Relaxed structures: R-3m RbLaS2(0001) on P63/mmc WSe2(0001)

4 cells of RbLaS2(0001) on 7 of WSe2(0001), with [2-1-10] along [5-4-10]; the film is strained by +1.6% and +1.6% in the plane and −1.3% along its normal. The learned potential PET-MAD placed the film on the substrate, for up to three pairs of terminations. DFT then relaxed up to 6 Å on each side of the interface, with the rest of the substrate held and the rest of the film rigid, and the same atoms of each slab alone.

The interface (12 La, 12 Rb, 24 S, 56 Se and 28 W atoms), relaxed in r2SCAN+rVV10:
132
Lattice="-1.6497 8.5719 0 -6.5986 -5.7146 0 0 0 61.44" pbc="T T F"
Se -6.592 -1.912 6.752
Se -3.293 -1.912 6.752
Se -4.942 0.946 6.752
Se -1.643 0.946 6.752
Se -6.592 3.803 6.752
Se -3.293 3.803 6.752
Se -1.643 6.66 6.752
W -6.595 -3.817 8.415
W -4.945 -0.959 8.415
W -1.646 -0.959 8.415
W -6.595 1.898 8.415
W -3.296 1.898 8.415
W -4.945 4.755 8.415
W -1.646 4.755 8.415
Se -6.595 -1.912 10.075
Se -3.296 -1.912 10.075
Se -4.945 0.945 10.075
Se -1.646 0.945 10.075
Se -6.595 3.803 10.075
Se -3.296 3.803 10.075
Se -1.646 6.66 10.075
Se -6.599 -3.81 13.391
Se -4.949 -0.952 13.391
Se -1.65 -0.952 13.391
Se -6.599 1.905 13.391
Se -3.299 1.905 13.391
Se -4.949 4.762 13.391
Se -1.65 4.762 13.391
W -6.599 -1.905 15.058
W -3.299 -1.905 15.058
W -4.949 0.952 15.058
W -1.65 0.952 15.058
W -6.599 3.81 15.058
W -3.299 3.81 15.058
W -1.65 6.667 15.058
Se -6.599 -3.81 16.724
Se -4.949 -0.952 16.724
Se -1.65 -0.952 16.724
Se -6.599 1.905 16.724
Se -3.299 1.905 16.724
Se -4.949 4.762 16.724
Se -1.65 4.762 16.724
Se -6.599 -1.905 19.933
Se -3.299 -1.905 19.933
Se -4.949 0.952 19.933
Se -1.65 0.952 19.933
Se -6.599 3.81 19.933
Se -3.299 3.81 19.933
Se -1.65 6.667 19.933
W -6.599 -3.81 21.599
W -4.949 -0.952 21.599
W -1.65 -0.952 21.599
W -6.599 1.905 21.599
W -3.299 1.905 21.599
W -4.949 4.762 21.599
W -1.65 4.762 21.599
Se -6.599 -1.905 23.266
Se -3.299 -1.905 23.266
Se -4.949 0.952 23.266
Se -1.65 0.952 23.266
Se -6.599 3.81 23.266
Se -3.299 3.81 23.266
Se -1.65 6.667 23.266
Se -6.597 -3.817 26.514
Se -4.946 -0.961 26.518
Se -1.646 -0.958 26.524
Se -6.594 1.904 26.518
Se -3.292 1.902 26.517
Se -4.945 4.76 26.518
Se -1.651 4.755 26.518
W -6.602 -1.92 28.183
W -3.296 -1.917 28.189
W -4.939 0.948 28.179
W -1.643 0.951 28.189
W -6.596 3.814 28.186
W -3.302 3.804 28.19
W -1.643 6.657 28.185
Se -4.959 -0.959 29.837
Se -1.638 -0.958 29.849
Se -6.583 1.909 29.835
Se -1.649 4.748 29.85
Se -6.595 -3.815 29.862
Se -3.296 1.899 29.856
Se -4.948 4.758 29.865
Rb -3.471 -0.589 32.965
Rb -7.657 0.794 32.96
S -4.288 -2.913 34.949
S -1.017 -0.135 34.893
S -5.152 1.288 34.887
S -1.825 4.218 34.964
La -2.651 1.832 36.347
La -6.771 3.264 36.336
La -5.963 -1.07 36.44
La -3.489 6.075 36.448
S -6.791 -3.462 37.884
S -3.473 -0.545 37.907
S -7.593 0.886 37.903
S -4.319 3.682 37.887
Rb -4.306 -2.955 40.144
Rb -1.007 -0.098 40.144
Rb -5.131 1.331 40.144
Rb -1.832 4.188 40.144
S -5.956 -1.051 42.401
S -2.657 1.806 42.401
S -6.781 3.235 42.401
S -3.481 6.092 42.401
La -6.78 -3.43 43.897
La -3.481 -0.573 43.897
La -7.605 0.856 43.897
La -4.306 3.713 43.897
S -4.306 -2.954 45.395
S -1.006 -0.097 45.395
S -5.13 1.332 45.395
S -1.831 4.189 45.395
Rb -5.956 -1.05 47.649
Rb -2.657 1.807 47.649
Rb -6.781 3.236 47.649
Rb -3.482 6.093 47.649
S -6.771 -3.402 49.87
S -3.492 -0.603 49.862
S -7.617 0.825 49.862
S -4.296 3.741 49.87
La -0.998 -0.075 51.314
La -5.123 1.353 51.314
La -4.312 -2.979 51.41
La -1.837 4.165 51.41
S -2.667 1.781 52.814
S -6.791 3.209 52.814
S -5.941 -1.008 52.881
S -3.467 6.135 52.881
Rb -3.466 -0.539 54.806
Rb -7.59 0.89 54.806

The strained slab of R-3m RbLaS2(0001) alone (12 La, 12 Rb and 24 S atoms), relaxed in r2SCAN+rVV10:
48
Lattice="-1.6497 8.5719 0 -6.5986 -5.7146 0 0 0 35.84" pbc="T T F"
Rb -3.491 -0.629 7.007
Rb -7.619 0.804 7.006
S -1.015 -0.14 8.892
S -5.139 1.288 8.891
S -4.285 -2.913 8.989
S -1.811 4.231 8.989
La -2.639 1.838 10.373
La -6.763 3.266 10.374
La -5.955 -1.066 10.485
La -3.48 6.077 10.487
S -6.786 -3.463 11.909
S -3.461 -0.531 11.931
S -7.584 0.897 11.931
S -4.311 3.68 11.91
Rb -4.3 -2.951 14.169
Rb -1.001 -0.094 14.169
Rb -5.125 1.335 14.169
Rb -1.825 4.192 14.169
S -5.949 -1.047 16.426
S -2.65 1.81 16.426
S -6.774 3.239 16.426
S -3.475 6.096 16.426
La -6.773 -3.427 17.922
La -3.474 -0.569 17.922
La -7.598 0.859 17.922
La -4.299 3.717 17.922
S -4.299 -2.951 19.42
S -1 -0.093 19.42
S -5.124 1.335 19.42
S -1.824 4.193 19.42
Rb -5.949 -1.047 21.674
Rb -2.65 1.811 21.674
Rb -6.774 3.24 21.674
Rb -3.475 6.097 21.674
S -6.764 -3.398 23.895
S -3.486 -0.599 23.887
S -7.61 0.829 23.887
S -4.29 3.745 23.895
La -0.992 -0.071 25.339
La -5.116 1.357 25.339
La -4.305 -2.975 25.434
La -1.831 4.168 25.434
S -2.66 1.785 26.839
S -6.784 3.213 26.839
S -5.935 -1.004 26.906
S -3.46 6.139 26.906
Rb -3.459 -0.535 28.831
Rb -7.583 0.894 28.831
